Relaxed crystal structures

TaRuPd2 (P4/mmm), relaxed in r2SCAN:
{"group": "P4/mmm", "cell": {"a": 3.828, "c": 4.065}, "sites": [["Ta", "1a", 0, 0, 0], ["Ru", "1c", 0.5, 0.5, 0], ["Pd", "2e", 0, 0.5, 0.5]]}

TaNi6Ga (P4/mmm), relaxed in r2SCAN:
{"group": "P4/mmm", "cell": {"a": 3.598, "c": 7.111}, "sites": [["Ta", "1a", 0, 0, 0], ["Ni", "1c", 0.5, 0.5, 0], ["Ni", "1d", 0.5, 0.5, 0.5], ["Ni", "4i", 0, 0.5, 0.2534], ["Ga", "1b", 0, 0, 0.5]]}

TaNi6Ga (P4/mmm), relaxed in PBEsol:
{"group": "P4/mmm", "cell": {"a": 3.587, "c": 7.103}, "sites": [["Ta", "1a", 0, 0, 0], ["Ni", "1c", 0.5, 0.5, 0], ["Ni", "1d", 0.5, 0.5, 0.5], ["Ni", "4i", 0, 0.5, 0.253], ["Ga", "1b", 0, 0, 0.5]]}

TaCuAl2 (P4/mmm), relaxed in r2SCAN:
{"group": "P4/mmm", "cell": {"a": 3.94, "c": 3.78}, "sites": [["Ta", "1a", 0, 0, 0], ["Cu", "1c", 0.5, 0.5, 0], ["Al", "2e", 0, 0.5, 0.5]]}

Ti2TaTl (P4/mmm), no spin, relaxed in r2SCAN:
{"group": "P4/mmm", "cell": {"a": 3.368, "c": 6.516}, "sites": [["Ti", "2g", 0, 0, 0.2277], ["Ta", "1c", 0.5, 0.5, 0], ["Tl", "1d", 0.5, 0.5, 0.5]]}
